Relaxed point defects in LiTa2ZrGaSn2O13 (P21)

Each is one defect in a periodic cell, named by the atoms that it adds and removes. Nearby atoms may have rearranged, and its site needn't be the most stable one. Unless it was free, the lattice is the bulk crystal's, which may come from another functional.

One interstitial H atom (Ga6HLi6O78Sn12Ta12Zr6, charge +1), loosely relaxed in r2SCAN:
121
Lattice="-5.2627 0 -9.0806 5.3629 0 -9.1385 0 -14.0886 0" pbc="T T T"
O 0.669 -10.498 -16.667
O 0.667 -5.791 -16.672
O 0.669 -1.097 -16.662
Zr -0.34 -11.738 -15.448
Zr -0.349 -7.043 -15.443
Zr -0.351 -2.345 -15.434
O 1.131 -13.044 -14.99
O 1.114 -8.355 -15.001
O 1.122 -3.64 -15.008
O -1.852 -12.739 -14.2
O -1.856 -8.045 -14.224
O -1.845 -3.326 -14.2
O -0.24 -10.538 -13.755
O -0.255 -5.793 -13.81
O -0.233 -1.053 -13.761
Sn 1.52 -0.093 -13.265
Sn 1.469 -9.44 -13.23
Sn 1.455 -4.752 -13.235
O 2.892 -12.802 -12.742
Sn -1.611 -9.383 -12.713
O 2.906 -8.102 -12.737
Sn -1.605 -4.701 -12.71
O 2.864 -3.375 -12.74
Sn -1.659 -0.03 -12.731
O 0.099 -13.08 -12.037
H 0.145 -12.089 -11.999
O 0.095 -8.496 -12.036
O 0.092 -3.799 -12.039
O 1.659 -10.637 -11.568
O -2.848 -12.939 -11.473
O -2.857 -8.249 -11.456
O 1.715 -5.873 -11.549
O -2.851 -3.534 -11.467
O 1.661 -1.117 -11.518
O -1.235 -10.521 -10.967
O -1.227 -1.043 -10.966
Ta 3.131 -11.735 -10.903
Ta 3.118 -7.035 -10.918
O -1.262 -5.784 -10.936
Ta 3.106 -2.332 -10.919
O -4.017 -10.596 -10.29
Ga 0.284 -9.322 -10.298
O -4.02 -5.89 -10.28
Ga 0.289 -4.642 -10.313
O -4.009 -1.191 -10.293
Ga 0.299 -14.074 -10.244
Ta -2.46 -2.313 -10.052
Ta -2.484 -11.711 -10.04
O 2.057 -8.313 -9.958
Ta -2.47 -7.012 -10.043
O 2.052 -3.595 -9.953
O 2.043 -12.999 -9.944
O 3.668 -10.547 -9.509
O 3.673 -5.844 -9.509
O 3.664 -1.147 -9.51
O -0.789 -12.717 -9.402
O -0.809 -8.012 -9.385
O -0.797 -3.299 -9.41
Li -5.205 -2.301 -9.153
Li 5.307 -14.049 -9.072
Li -5.207 -11.698 -9.146
Li 5.305 -9.347 -9.073
Li -5.208 -6.999 -9.149
Li 5.303 -4.645 -9.073
O 0.906 -10.359 -8.832
O 0.909 -5.66 -8.834
O 0.923 -0.995 -8.79
O -3.572 -12.897 -8.724
O -3.575 -8.2 -8.711
O -3.558 -3.492 -8.735
O -1.956 -10.655 -8.284
O -1.958 -5.952 -8.271
O -1.944 -1.25 -8.29
Ta 2.576 -14.06 -8.156
Ta 2.563 -9.356 -8.167
Ta 2.574 -4.67 -8.179
O 4.127 -12.941 -7.931
Ga -0.184 -11.682 -7.919
O 4.114 -8.24 -7.942
Ga -0.188 -6.976 -7.914
O 4.122 -3.536 -7.926
Ga -0.192 -2.316 -7.902
Ta -3.012 -14.085 -7.315
O 1.367 -12.826 -7.278
Ta -3.015 -9.382 -7.305
O 1.358 -8.128 -7.283
Ta -3.027 -4.687 -7.312
O 1.363 -3.446 -7.28
O 2.969 -10.59 -6.752
O 2.957 -5.889 -6.757
O -1.619 -12.919 -6.675
O -1.62 -8.22 -6.671
O -1.61 -3.531 -6.689
O 2.966 -1.19 -6.732
O 0.005 -10.844 -6.186
O 0.006 -6.142 -6.184
O 0.004 -1.462 -6.179
Sn 1.708 -11.734 -5.508
O -2.803 -10.449 -5.483
Sn 1.705 -7.04 -5.51
O -2.801 -5.745 -5.486
Sn 1.699 -2.37 -5.516
O -2.789 -1.086 -5.517
Sn -1.366 -11.79 -4.992
Sn -1.364 -7.089 -4.991
Sn -1.359 -2.424 -4.995
O 0.35 -12.827 -4.409
O 0.348 -8.135 -4.416
O 0.343 -3.455 -4.409
O 1.952 -10.385 -4.004
O 1.952 -5.69 -4
O 1.917 -1.022 -4.004
O -1.047 -10.692 -3.209
O -1.03 -5.986 -3.219
O -1.064 -1.285 -3.229
Zr 0.438 -9.385 -2.79
Zr 0.448 -4.7 -2.772
Zr 0.426 -0.007 -2.789
O -0.568 -8.142 -1.556
O -0.595 -3.431 -1.562
O -0.578 -12.846 -1.548

One interstitial H atom (Ga6HLi6O78Sn12Ta12Zr6, charge -1), loosely relaxed in r2SCAN:
121
Lattice="-5.2627 0 -9.0806 5.3629 0 -9.1385 0 -14.0886 0" pbc="T T T"
O 0.673 -10.486 -16.671
O 0.658 -5.794 -16.724
O 0.68 -1.085 -16.677
Zr -0.364 -7.005 -15.463
Zr -0.319 -2.359 -15.45
Zr -0.353 -11.734 -15.446
O 1.159 -3.646 -15.149
O 1.122 -13.029 -15.002
O 1.13 -8.325 -15.017
O -1.874 -8.091 -14.253
O -1.841 -12.745 -14.217
O -1.844 -3.31 -14.216
O -0.434 -5.796 -13.868
O -0.25 -10.483 -13.809
O -0.215 -1.122 -13.777
Sn 1.452 -9.434 -13.243
Sn 1.608 -4.923 -13.2
Sn 1.477 -0.03 -13.228
O 2.907 -12.775 -12.745
Sn -1.615 -9.391 -12.714
O 2.847 -8.042 -12.734
Sn -1.668 -4.7 -12.749
O 2.975 -3.252 -12.693
Sn -1.588 0 -12.707
O 0.101 -13.169 -12.041
O 0.088 -8.493 -12.047
O -0.014 -3.661 -11.94
H -0.072 -2.699 -11.811
O 1.723 -10.554 -11.559
O -2.82 -12.931 -11.456
O -2.847 -8.238 -11.472
O -2.882 -3.532 -11.503
O 1.678 -1.165 -11.53
O 1.549 -5.977 -11.155
O -1.258 -5.752 -11.001
O -1.203 -1.146 -10.988
Ta 3.127 -11.714 -10.915
O -1.248 -10.476 -10.939
Ta 3.072 -7.019 -10.881
Ta 3.123 -2.34 -10.935
Ga 0.296 -14.038 -10.312
O -4.005 -10.593 -10.272
Ga 0.298 -9.33 -10.307
O -4.031 -5.89 -10.338
O -3.997 -1.17 -10.287
Ga 0.262 -4.716 -10.23
O 2.059 -12.985 -9.962
Ta -2.447 -11.699 -10.039
Ta -2.463 -6.975 -10.049
O 2.06 -3.599 -9.951
Ta -2.504 -2.351 -10.035
O 2.076 -8.374 -9.927
O 3.683 -10.559 -9.494
O 3.69 -5.838 -9.485
O 3.693 -1.113 -9.516
O -0.798 -12.719 -9.389
O -0.788 -8 -9.422
O -0.794 -3.316 -9.392
Li -5.206 -6.987 -9.162
Li -5.206 -2.28 -9.152
Li 5.311 -14.027 -9.078
Li -5.201 -11.686 -9.144
Li 5.294 -9.338 -9.066
Li 5.318 -4.634 -9.082
O 0.9 -10.378 -8.832
O -3.553 -3.495 -8.812
O 0.913 -0.966 -8.827
O -3.573 -12.881 -8.715
O -3.559 -8.189 -8.728
O 0.875 -5.631 -8.695
O -1.931 -5.935 -8.389
O -1.956 -10.651 -8.27
O -1.948 -1.23 -8.295
Ta 2.587 -14.059 -8.196
Ta 2.557 -9.361 -8.168
Ta 2.566 -4.649 -8.172
O 4.13 -12.927 -7.942
Ga -0.176 -11.694 -7.911
O 4.104 -8.242 -7.939
Ga -0.232 -7.002 -7.893
O 4.123 -3.526 -7.933
Ga -0.197 -2.287 -7.91
Ta -3.013 -14.069 -7.315
O 1.371 -12.826 -7.287
Ta -3.023 -9.371 -7.315
O 1.343 -8.151 -7.274
Ta -3.013 -4.683 -7.279
O 1.378 -3.392 -7.274
O 2.968 -10.605 -6.757
O 2.934 -5.894 -6.776
O 2.98 -1.168 -6.761
O -1.614 -12.897 -6.673
O -1.568 -8.255 -6.703
O -1.593 -3.462 -6.701
O 0.018 -10.836 -6.187
O 0.016 -6.166 -6.159
O 0.024 -1.403 -6.191
O -2.669 -5.866 -5.798
Sn 1.721 -11.741 -5.517
O -2.789 -10.423 -5.482
Sn 1.715 -7.062 -5.516
Sn 1.724 -2.308 -5.523
O -2.797 -1.028 -5.49
Sn -1.352 -11.77 -4.987
Sn -1.348 -7.138 -4.992
Sn -1.338 -2.34 -4.995
O 0.359 -12.814 -4.419
O 0.347 -8.142 -4.395
O 0.363 -3.407 -4.424
O 1.958 -10.406 -3.997
O 1.886 -5.694 -4.016
O 1.966 -0.971 -4.012
O -1.022 -10.668 -3.219
O -1.134 -5.958 -3.212
O -0.992 -1.208 -3.217
Zr 0.475 -14.047 -2.775
Zr 0.405 -4.677 -2.802
Zr 0.464 -9.377 -2.742
O -0.558 -12.809 -1.553
O -0.56 -8.166 -1.525
O -0.556 -3.429 -1.537

One interstitial H atom (Ga6HLi6O78Sn12Ta12Zr6, atomic moments summing to 0.8 μB), loosely relaxed in r2SCAN:
121
Lattice="-5.2627 0 -9.0806 5.3629 0 -9.1385 0 -14.0886 0" pbc="T T T"
O 0.668 -10.484 -16.671
O 0.655 -5.789 -16.688
O 0.682 -1.094 -16.677
Zr -0.321 -2.355 -15.455
Zr -0.35 -11.733 -15.443
Zr -0.349 -7.023 -15.446
O 1.12 -13.036 -15.004
O 1.123 -8.332 -15.01
O 1.145 -3.655 -15.026
O -1.848 -12.74 -14.221
O -1.855 -8.033 -14.218
O -1.843 -3.329 -14.213
O -0.256 -10.481 -13.808
O -0.268 -5.761 -13.783
O -0.227 -1.127 -13.777
Sn 1.454 -9.44 -13.239
Sn 1.553 -4.816 -13.234
Sn 1.474 -0.036 -13.233
Sn -1.598 -14.087 -12.712
O 2.907 -12.784 -12.741
Sn -1.611 -9.383 -12.71
O 2.858 -8.056 -12.743
Sn -1.663 -4.721 -12.743
O 2.928 -3.357 -12.717
O 0.1 -13.181 -12.039
O 0.093 -8.488 -12.042
O 0.061 -3.678 -11.997
H 0.037 -2.691 -11.899
O 1.72 -10.559 -11.554
O 1.677 -1.206 -11.556
O -2.836 -12.939 -11.457
O -2.847 -8.228 -11.465
O -2.862 -3.542 -11.493
O 1.617 -5.854 -11.423
O -1.245 -5.743 -10.973
O -1.208 -1.153 -10.991
Ta 3.124 -11.719 -10.918
O -1.254 -10.475 -10.939
Ta 3.1 -7.018 -10.912
Ta 3.131 -2.337 -10.913
Ga 0.288 -14.03 -10.308
O -4.011 -10.588 -10.28
Ga 0.292 -9.325 -10.309
O -4.028 -5.887 -10.314
O -4.006 -1.181 -10.297
Ga 0.275 -4.697 -10.238
O 2.06 -12.995 -9.962
Ta -2.458 -11.7 -10.045
Ta -2.471 -6.985 -10.032
Ta -2.501 -2.339 -10.03
O 2.058 -8.31 -9.945
O 2.052 -3.6 -9.946
O 3.678 -10.541 -9.505
O 3.672 -5.835 -9.507
O 3.684 -1.132 -9.513
O -0.803 -12.712 -9.389
O -0.797 -7.998 -9.412
O -0.785 -3.315 -9.4
Li -5.201 -11.686 -9.15
Li -5.212 -6.984 -9.155
Li -5.202 -2.289 -9.153
Li 5.307 -14.03 -9.074
Li 5.288 -9.333 -9.068
Li 5.315 -4.641 -9.078
O 0.906 -10.362 -8.836
O 0.911 -5.674 -8.765
O -3.554 -3.505 -8.781
O 0.913 -0.964 -8.833
O -3.571 -12.886 -8.716
O -3.568 -8.189 -8.729
O -1.956 -10.647 -8.272
O -1.942 -5.938 -8.324
O -1.944 -1.24 -8.292
Ta 2.576 -14.052 -8.181
Ta 2.565 -9.355 -8.179
Ta 2.575 -4.655 -8.166
O 4.123 -12.927 -7.943
Ga -0.181 -11.682 -7.915
O 4.111 -8.231 -7.929
Ga -0.22 -6.998 -7.9
O 4.129 -3.539 -7.936
Ga -0.19 -2.284 -7.915
Ta -3.012 -14.071 -7.312
O 1.367 -12.822 -7.286
Ta -3.028 -9.378 -7.314
O 1.35 -8.141 -7.28
Ta -3.028 -4.673 -7.279
O 1.371 -3.417 -7.279
O 2.96 -10.587 -6.76
O 2.975 -1.185 -6.76
O -1.616 -12.906 -6.67
O -1.6 -8.231 -6.695
O 2.959 -5.882 -6.744
O -1.608 -3.493 -6.685
O 0.013 -10.834 -6.189
O 0.005 -6.151 -6.176
O 0.017 -1.427 -6.189
O -2.763 -5.802 -5.59
Sn 1.714 -11.733 -5.513
O -2.796 -10.431 -5.485
Sn 1.699 -7.06 -5.522
Sn 1.717 -2.325 -5.517
O -2.796 -1.042 -5.486
Sn -1.357 -11.774 -4.99
Sn -1.354 -7.122 -4.999
Sn -1.351 -2.372 -4.993
O 0.355 -12.819 -4.419
O 0.344 -8.144 -4.406
O 0.359 -3.42 -4.417
O 1.956 -10.388 -4.002
O 1.898 -5.708 -4.014
O 1.958 -0.979 -4.013
O -1.022 -10.67 -3.221
O -1.098 -5.962 -3.23
O -1.022 -1.261 -3.216
Zr 0.454 -14.064 -2.786
Zr 0.46 -9.381 -2.759
Zr 0.423 -4.687 -2.793
O -0.563 -12.82 -1.558
O -0.583 -8.138 -1.549
O -0.568 -3.438 -1.545
